Relaxed point defects in SbNO2F6 (Cmmm)

Each is one defect in a periodic cell, named by the atoms that it adds and removes. Nearby atoms may have rearranged, and its site needn't be the most stable one. Unless it was free, the lattice is the bulk crystal's, which may come from another functional.

Si in place of one N atom (F48N7O16Sb8Si, charge -1), loosely relaxed in r2SCAN+rVV10:
80
Lattice="0 0 11.0946 -6.7954 6.8567 5.5473 -6.7954 -6.8567 5.5473" pbc="T T T"
F -1.251 -0.007 1.403
F -4.685 -3.243 4.139
F -4.685 3.235 4.139
F -1.245 -0.006 4.151
Sb -3.368 -3.319 5.52
F -3.277 -1.426 5.483
F -3.267 1.427 5.483
Sb -3.371 3.32 5.522
F -6.719 -4.984 5.582
F -6.708 4.981 5.582
F -4.722 -3.157 6.827
F -4.725 3.144 6.826
F -8.135 -0.004 6.93
F -5.51 0.003 6.899
F -1.284 -0.009 6.942
O -6.525 -4.521 8.319
N -6.667 -3.397 8.32
O -6.781 -2.267 8.322
O -10.168 -1.136 8.322
O -3.436 -1.135 8.321
N -10.154 -0.003 8.323
N -3.444 -0.003 8.322
O -10.166 1.129 8.323
O -3.434 1.13 8.323
O -6.782 2.269 8.321
N -6.666 3.398 8.32
O -6.517 4.522 8.319
F -8.834 -3.501 9.704
F -8.113 -0.005 9.686
F -1.283 -0.005 9.709
F -8.833 3.511 9.7
F -4.719 -3.15 9.803
F -5.493 0.002 9.762
F -4.72 3.137 9.804
F -10.262 -1.662 10.975
F -10.248 1.66 10.971
F -6.72 -4.985 11.072
Sb -3.374 -3.325 11.116
F -6.836 -1.891 11.093
Sb -13.582 0.001 11.09
Sb -6.844 -0.002 11.104
F -6.849 1.888 11.093
Sb -3.378 3.323 11.121
F -6.709 4.979 11.065
F -3.275 -1.431 11.158
F -3.265 1.43 11.159
F -8.832 -3.556 12.41
F -8.169 -0.007 12.428
F -8.829 3.563 12.406
F -4.698 -3.245 12.49
F -12.256 0.004 12.548
F -5.513 0.003 12.469
F -4.702 3.234 12.49
O -6.756 -4.395 13.87
N -6.872 -3.268 13.871
O -6.978 -2.142 13.872
O -10.502 -1.492 13.873
O -3.412 -1.134 13.867
Si -10.87 -0.003 13.873
N -3.42 -0.001 13.868
O -3.41 1.131 13.868
O -10.485 1.482 13.87
O -6.983 2.14 13.871
N -6.874 3.266 13.871
O -6.755 4.393 13.871
F -12.245 0.006 15.209
F -8.83 -3.545 15.335
F -8.147 -0.008 15.288
F -5.496 0.002 15.281
F -8.829 3.553 15.332
F -6.833 -1.89 16.644
Sb -6.836 0.001 16.632
F -6.845 1.889 16.641
Sb -13.586 -0.001 16.659
F -10.278 -1.659 16.761
F -10.264 1.654 16.759
F -8.85 -3.49 18.04
F -12.234 -0.003 17.98
F -8.846 3.496 18.037
F -12.228 0.002 20.868

Si in place of one N atom (F48N7O16Sb8Si, charge +1), loosely relaxed in r2SCAN+rVV10:
80
Lattice="0 0 11.0946 -6.7954 6.8567 5.5473 -6.7954 -6.8567 5.5473" pbc="T T T"
F -1.513 0.183 1.282
N -3.396 0.007 2.815
O -3.317 -1.122 2.852
F -1.061 0.063 4.071
F -4.715 -3.163 4.157
F -4.699 3.511 4.154
F -6.737 -4.971 5.519
Sb -3.418 -3.38 5.541
F -3.185 -1.492 5.515
F -3.609 1.484 5.496
Sb -3.386 3.373 5.531
Sb -6.793 -0.01 5.62
F -6.726 1.862 5.582
F -4.746 -3.156 6.876
F -5.426 -0.167 6.886
F -1.36 0.172 6.897
F -4.717 3.464 6.876
F -8.105 0.053 6.985
O -6.679 -4.623 8.211
O -6.881 4.564 8.227
N -6.755 -3.496 8.292
O -3.316 -1.125 8.288
N -3.396 0.004 8.301
O -3.476 1.133 8.285
N -6.789 3.437 8.298
O -6.834 -2.368 8.375
O -6.699 2.31 8.369
O -10.117 -1.13 8.529
N -10.191 0 8.543
O -10.265 1.13 8.524
F -8.868 -3.686 9.709
F -4.66 -3.538 9.701
F -5.394 -0.155 9.679
F -8 0.18 9.743
F -1.379 0.158 9.672
F -8.882 3.342 9.725
F -4.745 3.758 9.727
F -6.554 -4.998 11.031
F -9.944 -1.627 11.044
F -10.455 1.622 11.038
F -6.845 -1.885 11.057
F -3.254 -1.652 11.116
Sb -6.668 0.002 11.085
Sb -0.113 0 11.093
F -3.562 1.647 11.108
F -6.399 1.883 11.063
F -6.874 4.992 11.13
Sb -6.793 -6.851 11.169
F -8.86 -3.715 12.425
F -4.67 -3.654 12.389
F -5.279 -0.187 12.38
F -8.892 3.376 12.446
F -4.704 3.858 12.397
F -12.496 -0.179 12.502
F -7.885 0.175 12.489
N -6.838 -3.365 13.844
O -6.916 -2.238 13.751
O -6.717 2.285 13.779
N -6.81 3.412 13.847
O -6.759 -4.491 13.94
O -10.13 -0.808 13.866
O -10.249 0.803 13.864
O -3.474 1.136 13.919
O -6.899 4.539 13.916
F -5.73 -0.058 15.166
F -8.939 -3.329 15.252
Si -10.19 -0.001 15.28
F -8.857 3.11 15.273
F -11.988 -0.158 15.485
F -8.393 0.155 15.488
F -10.085 -1.234 16.501
F -10.3 1.23 16.501
Sb -10.242 -3.353 16.597
F -7.031 -1.862 16.575
Sb -10.16 3.348 16.597
F -7.188 4.975 16.613
F -8.939 -3.218 17.94
F -8.902 2.998 17.947
F -12.27 -0.066 18.074
F -12.365 -0.182 20.854

Si in place of one N atom (F48N7O16Sb8Si, charge +3, atomic moments summing to 1.7 μB), loosely relaxed in r2SCAN+rVV10:
80
Lattice="0 0 11.0946 -6.7954 6.8567 5.5473 -6.7954 -6.8567 5.5473" pbc="T T T"
F -1.409 0.241 1.333
O -3.283 -1.127 2.769
N -3.385 0.001 2.768
F -1.017 0.007 3.985
F -4.676 -3.075 4.12
F -4.725 3.513 4.251
Sb -3.374 -3.274 5.489
F -3.071 -1.395 5.457
F -3.616 1.412 5.466
F -6.531 -5.013 5.589
Sb -6.674 -0.108 5.624
Sb -0.098 -0.07 5.608
Sb -3.391 3.299 5.593
F -4.711 -3.008 6.819
F -8.143 0.008 6.804
F -5.391 -0.126 6.956
F -1.342 0.176 6.955
F -4.71 3.307 6.963
O -6.815 -4.488 8.222
O -6.841 4.478 8.215
N -6.864 -3.361 8.319
O -3.282 -1.108 8.347
N -6.788 3.35 8.298
O -6.905 -2.233 8.41
N -3.387 0.019 8.383
O -3.492 1.146 8.373
O -6.739 2.221 8.382
O -10.276 1.064 8.542
N -10.189 -0.064 8.622
O -10.103 -1.194 8.65
F -4.637 -3.453 9.737
F -5.439 -0.227 9.719
F -1.355 0.278 9.716
F -8.851 3.371 9.689
F -8.885 -3.673 9.752
F -8.043 0.149 9.765
F -4.699 3.679 9.765
F -6.391 -5.152 10.873
F -6.856 4.93 11.023
Sb -3.333 -3.267 11.074
F -6.924 -1.931 11.094
F -3.231 -1.423 11.099
Sb -6.72 -0.047 11.118
Sb -0.076 -0.017 11.099
F -3.586 1.427 11.123
F -10.427 1.708 11.057
F -6.423 1.83 11.102
Sb -3.459 3.272 11.107
F -9.961 -1.696 11.267
F -4.647 -3.544 12.374
F -5.36 -0.251 12.437
F -8.89 3.425 12.434
F -4.712 3.691 12.429
F -8.841 -3.862 12.455
F -12.41 -0.35 12.47
F -7.974 0.138 12.512
O -11.033 1.45 13.385
O -6.915 -2.325 13.756
O -6.7 2.28 13.784
N -6.798 -3.446 13.858
O -10.058 0.916 13.914
O -3.484 1.128 13.912
N -6.775 3.408 13.854
O -6.854 4.536 13.924
O -6.676 -4.568 13.962
F -5.715 -0.197 15.122
F -11.678 -0.341 15.192
F -8.571 -0.196 15.246
F -8.937 -3.418 15.332
F -8.9 3.156 15.273
Si -10.146 -0.056 15.601
F -10.24 1.234 16.543
F -6.859 1.732 16.463
F -6.996 -1.94 16.603
F -10.091 -1.335 16.626
F -7.279 4.984 16.592
F -12.203 -0.19 17.86
F -8.881 3.113 17.928
F -8.949 -3.377 17.977
F -12.364 -0.252 20.828

Si in place of one N atom (F48N7O16Sb8Si, atomic moments summing to 0.8 μB), loosely relaxed in r2SCAN+rVV10:
80
Lattice="0 0 11.0946 -6.7954 6.8567 5.5473 -6.7954 -6.8567 5.5473" pbc="T T T"
F -1.214 -0.013 1.437
F -1.199 -0.009 4.118
F -4.717 -3.252 4.167
F -4.716 3.23 4.168
Sb -3.389 -3.329 5.528
F -3.313 -1.435 5.513
F -3.286 1.431 5.509
Sb -3.386 3.322 5.532
F -6.801 -1.893 5.578
Sb -0.011 0 5.573
F -6.685 -5.001 5.653
F -6.662 5.001 5.653
F -4.71 -3.249 6.886
F -8.129 -0.009 6.934
F -5.504 0.011 6.917
F -1.288 -0.016 6.949
F -4.716 3.217 6.882
O -6.714 -4.407 8.32
N -6.781 -3.277 8.322
O -6.847 -2.148 8.324
O -10.163 -1.137 8.323
O -3.457 -1.137 8.321
N -10.139 -0.004 8.323
N -3.471 -0.004 8.322
O -10.156 1.128 8.323
O -3.451 1.129 8.323
O -6.853 2.149 8.323
N -6.778 3.277 8.322
O -6.701 4.406 8.321
F -8.866 -3.488 9.705
F -4.704 -3.243 9.748
F -8.107 -0.009 9.682
F -5.487 0.007 9.739
F -1.3 -0.011 9.704
F -8.864 3.509 9.702
F -4.708 3.212 9.754
F -6.677 -5.003 11.004
F -10.291 -1.653 10.998
F -10.258 1.647 10.993
F -6.658 4.999 10.993
Sb -3.393 -3.334 11.113
F -6.806 -1.895 11.061
F -3.307 -1.441 11.132
Sb -6.825 -0.006 11.091
Sb -0.024 0.002 11.078
F -3.285 1.435 11.139
F -6.833 1.887 11.067
Sb -3.389 3.327 11.115
F -8.831 -3.549 12.402
F -8.148 -0.017 12.417
F -8.827 3.564 12.397
F -4.727 -3.256 12.467
F -5.495 0.005 12.454
F -4.731 3.235 12.466
F -12.206 0.013 12.643
O -6.76 -4.366 13.871
N -6.874 -3.238 13.871
O -6.977 -2.112 13.871
O -10.277 -1.392 13.863
O -3.442 -1.134 13.869
Si -10.993 -0.002 13.868
N -3.458 -0.002 13.87
O -3.438 1.131 13.87
O -10.245 1.372 13.862
O -6.985 2.107 13.87
N -6.876 3.232 13.871
O -6.756 4.36 13.872
F -12.185 0.013 15.113
F -8.129 -0.015 15.297
F -5.481 0.007 15.293
F -8.821 3.549 15.35
F -8.823 -3.538 15.351
Sb -6.823 -0.004 16.641
F -10.299 -1.649 16.735
F -10.271 1.642 16.738
F -6.83 1.889 16.667
F -12.211 -0.002 17.926
F -8.884 -3.478 18.049
F -8.876 3.496 18.044
F -12.221 0.007 20.916

Si in place of one N atom (F48N7O16Sb8Si, charge +2, atomic moments summing to 0.9 μB), loosely relaxed in r2SCAN+rVV10:
80
Lattice="0 0 11.0946 -6.7954 6.8567 5.5473 -6.7954 -6.8567 5.5473" pbc="T T T"
F -1.494 0.206 1.306
N -3.396 0.005 2.814
O -3.313 -1.124 2.85
F -1.02 0.07 4.042
F -4.71 -3.149 4.167
F -4.699 3.517 4.173
F -6.708 -4.972 5.531
F -3.161 -1.474 5.52
F -3.632 1.461 5.502
F -6.773 1.854 5.534
Sb -3.389 3.345 5.55
Sb -3.411 -3.357 5.552
Sb -6.776 -0.008 5.618
Sb -0.012 0.007 5.617
F -4.747 -3.127 6.885
F -5.441 -0.166 6.903
F -8.147 0.071 6.927
F -1.342 0.164 6.909
F -4.716 3.457 6.901
O -6.73 -4.563 8.21
O -6.906 4.54 8.234
N -6.799 -3.437 8.295
O -3.311 -1.129 8.289
N -3.395 0 8.307
O -3.479 1.129 8.288
N -6.813 3.413 8.303
O -6.87 -2.309 8.382
O -6.72 2.286 8.373
O -10.115 -1.132 8.564
N -10.193 -0.002 8.58
O -10.27 1.128 8.557
F -8.87 -3.703 9.723
F -4.649 -3.503 9.697
F -5.41 -0.178 9.682
F -1.373 0.174 9.684
F -8.879 3.335 9.74
F -4.719 3.75 9.71
F -8.017 0.19 9.759
F -6.51 -5.013 11.012
Sb -3.45 3.396 11.047
F -6.88 -1.889 11.072
F -9.936 -1.65 11.097
F -3.235 -1.542 11.078
Sb -6.674 -0.006 11.096
Sb -0.116 0.002 11.101
F -3.571 1.545 11.075
F -10.461 1.637 11.086
F -6.392 1.87 11.081
F -6.822 5.003 11.077
F -8.862 -3.75 12.441
F -4.662 -3.576 12.373
F -5.3 -0.21 12.398
F -4.701 3.798 12.381
F -12.48 -0.176 12.524
F -7.908 0.174 12.514
F -8.897 3.374 12.469
O -6.862 -2.297 13.748
N -6.793 -3.424 13.844
O -10.142 -0.69 13.793
O -10.242 0.693 13.794
O -6.69 2.314 13.782
O -6.721 -4.55 13.941
O -3.48 1.135 13.923
N -6.784 3.44 13.851
O -6.877 4.567 13.92
F -5.772 -0.062 15.133
F -8.943 -3.358 15.25
F -8.874 3.119 15.262
F -11.916 -0.138 15.418
Si -10.194 0.001 15.396
F -8.471 0.139 15.423
F -10.084 -1.262 16.488
F -10.302 1.263 16.489
F -7.077 -1.843 16.553
Sb -10.147 3.463 16.593
F -7.196 4.983 16.638
F -8.941 -3.278 17.925
F -8.902 3.057 17.932
F -12.23 -0.081 18.018
F -12.355 -0.194 20.869
